Relaxed surfaces of Ca2P4Sn3Ge (R-3m)

Miller indices refer to the conventional cell with roughly a = 8.0 Å, c = 26.0 Å. A slab's termination, or an adsorbate's site, needn't be the most stable one. Unless it was free, the lattice is the bulk crystal's, which may come from another functional.

A (0001) slab (8 Ca, 4 Ge, 16 P and 12 Sn atoms), relaxed in r2SCAN:
40
Lattice="7.9241 0 0 -3.962 6.8625 0 0 0 30.4602" pbc="T T F"
Sn -1.975 3.434 7.484
Sn 1.975 3.434 7.484
Sn 0 6.856 7.484
P 0 0 8.149
P 0 2.194 8.937
Ge 3.962 2.287 8.891
P -2.062 5.765 8.937
P 2.062 5.765 8.937
Ca 1.989 1.148 10.771
Ca 5.935 1.148 10.771
Ca 0 4.575 10.806
Ca 3.962 4.566 10.771
Ge 0 0 12.665
P 3.962 0.113 12.674
P 2.079 3.375 12.674
P 5.845 3.375 12.674
P 3.962 2.287 13.52
Sn 0 2.255 14.058
Sn -2.009 5.735 14.058
Sn 2.009 5.735 14.058
Sn 1.953 1.127 16.402
Sn 5.971 1.127 16.402
Sn 3.962 4.608 16.402
P 0 4.575 16.941
Ge 0 0 17.795
P -1.883 3.488 17.786
P 1.883 3.488 17.786
P 0 6.749 17.786
Ca 0 2.297 19.69
Ca 3.962 2.287 19.654
Ca -1.973 5.714 19.69
Ca 1.973 5.714 19.69
P 1.9 1.097 21.524
P 6.024 1.097 21.524
P 3.962 4.668 21.524
Ge 0 4.575 21.569
P 0 0 22.311
Sn 3.962 0.007 22.976
Sn 1.987 3.428 22.976
Sn 5.937 3.428 22.976

A (10-11) slab (8 Ca, 4 Ge, 16 P and 12 Sn atoms), relaxed in r2SCAN with the first 16 atoms held:
40
Lattice="7.9241 0 0 -3.962 9.1842 0 0 0 27.9221" pbc="T T F"
Ge 0 7.928 11.739
P 3.962 7.965 11.836
Ca 1.981 0.855 12.377
Ca 5.943 0.855 12.377
P 3.962 2.928 12.919
Ge 0 2.966 13.015
Sn -1.96 4.591 13.766
Sn 1.96 4.591 13.766
P 3.962 7.714 14.156
Sn 0 7.148 14.277
P -2.07 8.781 15.01
P 2.07 8.781 15.01
Ca 0 1.709 15.7
Ca 3.962 1.709 15.7
P 1.892 3.821 16.391
P 6.032 3.821 16.391
P 0 6.173 7.784
P -1.904 7.154 8.387
P 1.904 7.154 8.387
Sn 3.962 5.28 8.453
Ca 0 9.169 9.026
Ca 0 0.002 9.195
P 2.135 2.063 9.742
P 5.789 2.063 9.742
Sn 0 3.695 10.416
P 3.962 3.05 10.594
Sn -1.997 6.33 11.023
Sn 1.997 6.33 11.023
P 0 4.956 16.97
Sn 3.962 5.517 17.308
Sn -2.059 8.311 17.779
Sn 2.059 8.311 17.779
P 3.962 0.601 18.245
Ge 0 0.636 18.742
Ca 2.044 2.668 19.03
Ca 5.88 2.668 19.03
P 0 4.733 19.175
Ge 3.962 4.745 19.92
Sn -1.859 6.408 20.098
Sn 1.859 6.408 20.098

A (20-25) slab (16 Ca, 8 Ge, 32 P and 24 Sn atoms), relaxed in r2SCAN with the first 40 atoms held:
80
Lattice="7.9241 0 0 -3.962 21.149 0 0 0 24.6123" pbc="T T F"
P 0 17.645 10.396
Sn 1.96 6.591 10.719
Sn 5.964 6.591 10.719
P 0 12.713 10.726
Sn 3.962 17.146 10.688
Ge 3.962 12.779 10.805
Ca 0 0 10.863
Ca 3.962 0 10.863
P 2.07 2.222 10.855
P 5.854 2.222 10.855
Ge 0 8.37 10.921
Ca -1.981 10.575 10.863
Ca 1.981 10.575 10.863
P -1.892 18.927 10.871
P 1.892 18.927 10.871
Sn 0 4.003 11.038
P 3.962 8.436 11
Sn -2.002 14.558 11.007
Sn 2.002 14.558 11.007
P 3.962 3.504 11.33
P 3.962 8.926 13.282
P 3.962 3.994 13.612
Sn 0 8.427 13.575
Sn -1.96 19.021 13.605
Sn 1.96 19.021 13.605
Ca 1.981 1.856 13.749
Ca 5.943 1.856 13.749
Ge 0 4.06 13.691
Ca 0 12.43 13.749
Ca 3.962 12.43 13.749
P -2.07 14.652 13.741
P 2.07 14.652 13.741
P 2.07 10.208 13.757
P 5.854 10.208 13.757
Ge 0 20.8 13.807
Sn 1.96 5.839 13.893
Sn 5.964 5.839 13.893
Sn 0 16.433 13.924
P 3.962 20.866 13.887
P 3.962 15.934 14.216
Sn 3.962 4.759 7.112
Ge 3.962 0.188 7.709
P 0 5.216 7.847
Ge 3.962 17.087 7.924
P 1.908 6.388 8.028
P 6.016 6.388 8.028
Ca 0 8.557 7.969
P -1.822 10.761 8.005
P 1.822 10.761 8.005
Ca -2.062 19.376 7.965
Ca 2.062 19.376 7.965
P 0 0.484 8.087
Sn 2.109 2.008 8.14
Sn 5.815 2.008 8.14
Ca 3.962 8.641 8.146
Sn 3.962 12.51 8.078
Sn -1.918 15.416 8.108
Sn 1.918 15.416 8.108
P 0 17.294 8.227
P 0 12.03 8.383
P 0 0.401 16.229
P 3.962 16.285 16.386
Ca 3.962 3.789 16.466
Sn 2.109 10.423 16.472
Sn 5.815 10.423 16.472
P 0 11.946 16.525
Sn -2.044 18.163 16.504
Sn 2.044 18.163 16.504
Sn 0 21.069 16.535
P 1.822 1.669 16.608
P 6.102 1.669 16.608
Ca 0 3.874 16.643
P 1.908 6.042 16.584
P 6.016 6.042 16.584
Ca -1.9 14.203 16.647
Ca 1.9 14.203 16.647
Ge 0 16.492 16.688
P 0 7.214 16.765
Ge 3.962 12.242 16.903
Sn 3.962 7.671 17.5

A (10-14) slab (12 Ca, 6 Ge, 24 P and 18 Sn atoms), relaxed in r2SCAN with the first 20 atoms held:
60
Lattice="7.9241 0 0 0 12.7608 0 0 0 28.4744" pbc="T T F"
Sn 2.002 4.372 12.293
Sn 5.922 4.372 12.293
P 0 2.512 12.436
Ge 3.962 2.594 12.499
Ca 1.981 0.459 13.054
Ca 5.943 0.459 13.054
Ge 0 11.086 13.609
P 3.962 11.168 13.672
Sn 1.96 9.307 13.815
Sn 5.964 9.307 13.815
Sn 0 6.858 14.71
P 2.07 5.082 14.935
P 5.854 5.082 14.935
P 3.962 6.438 15.108
Ca 0 2.92 15.446
Ca 3.962 2.92 15.446
P 3.962 12.162 15.783
P 2.07 0.757 15.956
P 5.854 0.757 15.956
Sn 0 11.742 16.181
Ge 0 10.233 7.473
Sn 1.947 12.039 7.548
Sn 5.978 12.039 7.548
P 3.962 10.462 7.997
Ca 2.053 8.372 8.262
Ca 5.871 8.372 8.262
Ge 3.962 6.103 8.595
P 0 6.49 9.204
Sn 1.867 4.593 9.26
Sn 6.057 4.593 9.26
Sn 3.962 1.92 9.86
P 1.832 0.181 10.19
P 6.092 0.181 10.19
P 0 1.529 10.345
Ca 0 10.774 10.537
Ca 3.962 10.844 10.741
Sn 3.962 6.802 11.236
P 1.888 8.633 11.208
P 6.036 8.633 11.208
P 0 7.331 11.269
Sn 2.025 9.284 17.002
Sn 5.899 9.284 17.002
P 3.962 7.362 17.165
Ge 0 7.571 17.276
Ca 1.878 5.336 17.935
Ca 6.046 5.336 17.935
P 0 3.019 18.281
Ge 3.962 3.392 18.465
Sn 2.08 1.477 18.569
Sn 5.844 1.477 18.569
P 0 11.389 19.257
P 1.916 10.234 19.547
P 6.008 10.234 19.547
Ca 3.962 8.049 19.984
Ca 0 8.178 20.151
Sn 3.962 11.95 20.204
P 1.853 6.11 20.749
P 6.071 6.11 20.749
P 0 4.942 20.854
Sn 3.962 4.29 21.089

A (10-17) slab (16 Ca, 8 Ge, 32 P and 24 Sn atoms), relaxed in r2SCAN with the first 40 atoms held:
80
Lattice="7.9241 0 0 -3.962 18.317 0 0 0 30.1779" pbc="T T F"
Ge 0 7.723 12.008
P 3.962 7.819 12.047
Sn 2.002 0.899 12.491
Sn 5.922 0.899 12.491
Ca 0 12.638 12.581
Ca 3.962 12.638 12.581
Sn 1.96 6.06 12.671
Sn 5.964 6.06 12.671
P 3.962 17.457 13.115
Ge 0 17.553 13.154
P -2.07 10.684 13.638
P 2.07 10.684 13.638
P 3.962 9.33 13.826
Sn 0 3.93 14.175
Ca -1.981 15.637 14.247
Ca 1.981 15.637 14.247
Sn 0 9.028 14.319
P 3.962 3.628 14.668
P 2.07 2.274 14.856
P 5.854 2.274 14.856
Ge 3.962 13.722 15.34
P 0 13.818 15.379
Sn 1.96 6.898 15.823
Sn 5.964 6.898 15.823
Ca 0 0.32 15.913
Ca 3.962 0.32 15.913
Sn -2.002 12.059 16.003
Sn 2.002 12.059 16.003
P 3.962 5.139 16.447
Ge 0 5.235 16.486
P -1.892 16.683 16.971
P 1.892 16.683 16.971
P 0 15.329 17.158
Sn 3.962 9.929 17.507
Ca 1.981 3.319 17.579
Ca 5.943 3.319 17.579
Sn 3.962 15.027 17.652
P 0 9.627 18.001
P 1.892 8.273 18.188
P 6.032 8.273 18.188
Sn 3.962 9.946 7.507
P 0 9.529 8.011
P 1.827 8.324 8.284
P 6.097 8.324 8.284
Sn -1.955 13.199 9.148
Sn 1.955 13.199 9.148
Ca 0 6.45 9.352
Ca 3.962 6.602 9.446
Ge 3.962 11.489 9.761
P 0 11.573 9.93
Sn 3.962 2.796 10.282
P 1.911 4.569 10.434
P 6.013 4.569 10.434
Ca -1.947 9.672 10.84
Ca 1.947 9.672 10.84
Sn 0 16.22 10.791
P 0 3.469 10.932
P 3.962 15.92 11.362
P -2.096 14.584 11.544
P 2.096 14.584 11.544
P 0 1.463 18.649
Ge 3.962 1.413 18.671
Sn -1.916 12.667 18.985
Sn 1.916 12.667 18.985
Ca 3.962 6.222 19.182
Ca 0 6.337 19.338
Sn -1.976 18.031 19.356
Sn 1.976 18.031 19.356
P 0 10.966 19.754
Ge 3.962 11.294 19.925
P 1.824 4.321 20.271
P 6.1 4.321 20.271
P 0 2.957 20.426
Ca 2.062 9.245 20.949
Ca 5.863 9.245 20.949
Sn 3.962 2.726 21.036
P 3.962 7.273 21.744
Ge 0 7.651 22.181
Sn 1.936 5.882 22.573
Sn 5.988 5.882 22.573

A (21-37) slab (20 Ca, 10 Ge, 40 P and 30 Sn atoms), relaxed in r2SCAN with the first 45 atoms held:
100
Lattice="15.021 0 0 -0.3901 15.0159 0 0 0 27.5463" pbc="T T F"
Sn 2.268 4.041 11.459
Ca 0 7.318 11.528
Ca 7.315 14.826 11.528
Sn 12.753 10.595 11.597
P 2.835 6.693 11.823
P 9.259 11.886 11.799
P 10.104 14.059 11.92
P 7.911 2.652 12.16
Ge 0.277 10.184 12.231
Sn 5.436 6.236 12.542
Ca 10.841 1.982 12.6
Sn 8.551 5.27 12.635
Ca 3.135 9.49 12.6
Sn 12.741 13.71 12.565
Sn 0.834 12.744 12.658
P 13.77 1.313 13.04
Ge 5.994 8.796 12.969
P 11.187 4.921 13.28
P 12.032 7.094 13.401
P 3.435 12.287 13.377
Sn 8.538 8.385 13.603
Ca 13.976 4.154 13.672
Ca 6.27 11.662 13.672
Sn 4.003 14.94 13.741
P 0.899 1.215 13.943
P 9.106 11.037 13.968
P 1.744 3.388 14.064
P 14.182 6.996 14.304
Ge 6.547 14.529 14.376
Sn 4.38 3.039 14.709
Ca 2.09 6.327 14.744
Sn 11.707 10.58 14.687
Ca 9.406 13.835 14.744
Sn 7.495 2.073 14.802
Sn -0.2 9.615 14.779
Ge 12.264 13.14 15.113
P 5.019 5.657 15.184
P 2.437 9.266 15.425
P 10.095 1.616 15.521
P 3.281 11.439 15.545
Sn -0.212 12.73 15.747
Ca 12.931 0.991 15.817
Ca 5.225 8.499 15.817
Sn 10.663 4.268 15.886
P 7.169 5.559 16.088
P 12.625 5.679 7.766
P 11.495 3.857 7.999
Sn 0.146 5.297 8.317
Ca 13.156 8.456 8.591
P 0.887 7.846 8.846
P 13.349 11.371 9.064
P 5.995 3.104 9.256
Ca 8.864 3.208 9.339
Ca 1.062 10.661 9.427
P 14.197 13.284 9.455
P 2.976 7.687 9.642
P 11.675 2.472 9.672
Sn 6.209 5.695 9.704
Sn 2.594 0.951 9.784
P 3.733 9.781 9.82
Ge 8.876 5.956 10.032
P 1.373 13.425 10.181
Sn 14.164 1.946 10.438
Sn 6.428 9.487 10.36
Ca 11.836 5.266 10.507
Ca 4.242 12.555 10.599
Sn 9.523 8.392 10.751
Ge 14.741 4.515 10.874
P 7.156 12.076 10.951
P 4.798 0.498 11.195
P 5.732 2.659 11.346
P 12.122 7.974 11.31
P 0.719 0.452 16.007
P 8.067 7.64 16.199
P 5.376 11.311 16.406
Sn 2.876 14.985 16.538
Ca 8.347 10.69 16.74
Ge 13.154 3.867 16.827
Ca 1.097 3.223 16.867
Sn 10.751 7.447 16.92
Sn 13.98 6.48 16.968
Sn 6.107 13.889 16.978
P 11.043 9.975 17.111
Ge 3.896 2.419 17.357
P 1.459 6.03 17.431
P 8.706 13.496 17.53
P 9.802 0.567 17.635
Sn 6.501 2.164 17.659
Ca 11.375 12.634 17.866
Ca 4.129 5.321 17.96
Sn 2.12 8.504 18.047
P 6.969 4.754 18.151
P 11.834 0.37 18.432
Sn 9.577 4.458 18.65
Sn 5.794 10.297 18.806
Ca 7.561 7.384 18.997
Ge 4.615 8.065 19.017
Sn 12.027 2.819 19.111
Sn 12.861 5.731 19.638
Ge 10.417 6.771 19.598

A (20-25) slab (16 Ca, 8 Ge, 32 P and 24 Sn atoms), relaxed in r2SCAN:
80
Lattice="7.9241 0 0 -3.962 21.149 0 0 0 29.1017" pbc="T T F"
Sn 3.962 19.988 8.479
Ge 3.962 17.558 9.916
P 2.12 6.747 10.126
P 5.804 6.747 10.126
Ge 0 13.346 10.116
Ca 3.962 4.542 10.249
Sn 0 8.575 10.155
P 3.962 7.932 10.336
Sn -2.102 11.697 10.346
Sn 2.102 11.697 10.346
P 2.051 2.42 10.376
P 5.873 2.42 10.376
Ca 0 4.487 10.393
Ca -1.915 15.563 10.382
Ca 1.915 15.563 10.382
P 0 17.829 10.405
P 3.962 1.344 10.545
Sn -2.016 19.386 10.52
Sn 2.016 19.386 10.52
P 3.962 13.562 10.789
Sn 0 13.392 12.838
Ge 0 8.881 12.902
Sn 1.945 2.83 12.955
Sn 5.979 2.83 12.955
Ca 2.025 6.8 13.015
Ca 5.899 6.8 13.015
P 3.962 8.967 13.03
P 3.962 13.933 12.988
Sn -1.958 10.637 13.127
Sn 1.958 10.637 13.127
Ca 3.962 17.507 13.106
P -2.114 19.825 13.094
P 2.114 19.825 13.094
Ge 3.962 4.581 13.209
Ca 0 17.502 13.233
Sn 3.962 0.419 13.267
P -2.097 15.223 13.301
P 2.097 15.223 13.301
P 0 4.686 13.392
P 0 0.06 13.482
P 0 4.948 15.619
P 0 0.321 15.71
Sn 3.962 4.589 15.834
P -1.865 10.934 15.8
P 1.865 10.934 15.8
Ge 3.962 0.427 15.893
Ca 3.962 8.654 15.869
P 1.848 6.332 16.007
P 6.076 6.332 16.007
Ca 0 8.65 15.995
Sn -2.004 15.52 15.975
Sn 2.004 15.52 15.975
Sn 1.945 2.178 16.146
Sn 5.979 2.178 16.146
P 0 12.224 16.114
P 0 17.19 16.072
Ca -1.937 19.357 16.087
Ca 1.937 19.357 16.087
Ge 3.962 17.275 16.199
Sn 3.962 12.765 16.263
P 0 12.595 18.312
P 3.962 3.664 18.557
Sn 1.946 6.771 18.581
Sn 5.978 6.771 18.581
Ca 0 0.521 18.708
P 2.051 2.587 18.726
P 5.873 2.587 18.726
P 3.962 8.327 18.697
Ca 2.047 10.594 18.72
Ca 5.877 10.594 18.72
Sn -1.86 14.459 18.756
Sn 1.86 14.459 18.756
P 0 18.224 18.766
Ca 3.962 0.466 18.852
Sn 3.962 17.582 18.946
Ge 3.962 12.811 18.986
P -1.842 19.41 18.976
P 1.842 19.41 18.976
Ge 0 8.599 19.186
Sn 0 6.169 20.622

A (11-23) slab (12 Ca, 6 Ge, 24 P and 18 Sn atoms), relaxed in r2SCAN with the first 26 atoms held:
60
Lattice="10.0024 0 0 3.1388 13.3612 0 0 0 27.4329" pbc="T T F"
P 5.744 3.456 11.463
Ge 7.279 10.039 11.458
Sn 3.439 12.103 11.729
Sn 1.853 5.427 11.767
Ca 6.864 0.737 12.226
Ca 8.433 7.418 12.226
Sn 3.425 2.733 12.723
Sn 5.011 9.409 12.684
Ge 9.587 4.797 12.993
P 11.122 11.38 12.988
P 5.744 6.822 13.192
P 11.352 9.082 13.322
P 4.104 0.158 13.354
Sn 10.303 2.304 13.557
Ca 6.864 4.262 14.035
Ca 8.433 10.943 14.035
Sn 3.425 6.22 14.513
P 9.623 8.366 14.716
P 5.514 12.803 14.748
P 7.983 1.702 14.879
Ge 4.14 3.727 15.078
P 5.744 10.505 15.083
Sn 10.303 5.791 15.348
Sn 11.855 12.476 15.386
Ca 5.294 1.106 15.845
Ca 6.864 7.787 15.845
P 0.875 1.352 7.899
P 8.91 11.772 7.862
P 9 9.6 7.96
Ca 8.418 0.082 8.549
Sn 5.074 12.388 8.461
Ca 9.829 6.968 8.856
Sn 6.726 8.883 9.101
Ge 2.892 11.042 9.274
P 1.064 4.396 9.424
P 9.004 13.054 9.671
P 1.291 2.243 9.827
P 7.209 6.33 9.83
Sn 3.567 8.673 10.152
Ca 10.113 10.526 10.387
Ca 8.422 3.847 10.458
Sn 6.773 12.541 10.882
P 9.566 1.305 11.23
P 5.545 5.672 11.182
P 11.204 8.009 11.285
Sn 1.828 2.889 16.097
Sn 3.377 9.688 16.344
P 7.973 5.167 16.579
P 2.621 0.402 16.744
P 4.242 7.305 16.709
P 8.218 2.993 16.856
Ge 9.663 11.907 16.942
Sn 9.519 9.201 17.287
Ca 5.316 4.855 17.533
Ca 6.636 11.238 17.675
Sn 3.426 12.977 17.847
P 6.53 2.407 18.099
Sn 7.543 0.187 18.938
Ge 3.914 10.606 18.886
Sn 11.25 10.411 19.297

A (21-34) slab (20 Ca, 10 Ge, 40 P and 30 Sn atoms), relaxed in r2SCAN with the first 36 atoms held:
100
Lattice="10.0024 0 0 -3.7247 20.0032 0 0 0 26.9989" pbc="T T F"
Ca 1.569 6.57 11.394
Ca 4.708 16.572 11.394
P 3.518 19.229 11.598
Ge 0.416 9.287 11.675
Sn 6.563 1.872 11.753
Sn -0.3 11.841 11.779
Sn 4.992 4.695 12.206
P 4.258 7.331 12.236
P -2.605 17.192 12.345
P -2.375 14.871 12.432
Ca 0 0 12.603
Ca 3.139 10.002 12.603
P 8.652 5.132 12.773
P 8.883 2.811 12.861
P 2.019 12.672 12.969
Sn 1.286 15.308 13
Sn 6.578 8.163 13.427
Ge 5.862 10.717 13.531
Sn -0.286 18.131 13.453
P 2.759 0.774 13.608
Ca 1.569 3.431 13.812
Ca 4.708 13.433 13.812
P 0.38 6.089 14.015
Ge 3.554 16.149 14.092
Sn -0.3 8.735 14.17
Sn 2.839 18.703 14.196
Sn -1.872 11.557 14.623
P -2.605 14.194 14.654
P 4.489 1.73 14.85
P 4.258 4.051 14.762
Ca 3.139 6.863 15.02
Ca 6.278 16.864 15.02
P 1.789 11.995 15.191
P 2.019 9.674 15.278
Sn 8.149 2.168 15.418
P 5.158 19.535 15.387
P 1.008 3.645 7.605
Ca 2.8 16.395 7.825
P 1.166 1.503 7.906
P -0.99 9.137 8.018
Ca 0.156 6.446 8.069
P -1.261 11.248 8.323
Ge 5.582 16.928 8.431
P 1.964 18.884 8.422
Sn 4.793 1.337 8.555
Sn 3.283 4.588 8.582
Sn -0.198 15.014 8.622
Sn 6.664 14.501 8.681
Ca 4.766 19.758 8.824
P 2.787 7.226 8.858
Ca 1.568 9.828 8.996
Ge 7.166 2.408 9.147
P 0.424 12.446 9.269
Sn 6.497 4.905 9.604
Sn -2.119 17.533 9.578
P 4.238 10.323 9.936
P 1.048 0.591 9.953
P 4.488 8.084 10.031
Ca -0.125 3.177 10.155
Ca 3.169 13.051 10.312
P 1.889 15.898 10.44
Sn 8.184 8.465 10.496
P 1.731 18.229 10.492
P 8.815 5.809 10.614
Sn 6.576 11.214 10.988
Sn 3.263 1.357 11.073
Ge 2.721 3.913 11.114
P 5.943 13.928 11.18
Sn -0.327 14.976 15.945
Sn 6.602 5.098 16.032
P 5.871 7.689 15.953
Ge -0.945 17.588 16.01
Ca 1.513 0.249 16.385
Ca 4.676 10.298 16.36
P 3.486 12.907 16.39
Sn 2.848 15.532 16.605
Ge 0.364 2.932 16.735
Sn -0.134 5.546 16.718
Sn 1.346 18.626 16.846
P 4.246 1.164 16.989
P 7.645 8.694 17.118
P 7.421 10.964 17.159
Ca 6.209 13.66 17.344
Ca 3.171 3.848 17.449
P 2.095 6.491 17.566
P 5.19 16.397 17.645
P 4.868 18.587 17.58
Sn 6.572 2.104 17.921
Sn 1.564 9.063 17.935
Sn -0.232 11.988 17.86
P -1.227 14.269 18.31
Ge 5.888 4.527 18.632
Ca 4.698 7.223 18.628
Ca -2.22 16.906 18.58
P -3.516 19.414 18.783
Sn 2.832 12.337 18.921
Sn 9.386 1.862 19.081
Sn 8.17 5.913 19.171
P 7.265 8.331 19.203
Ge 3.713 9.912 19.336
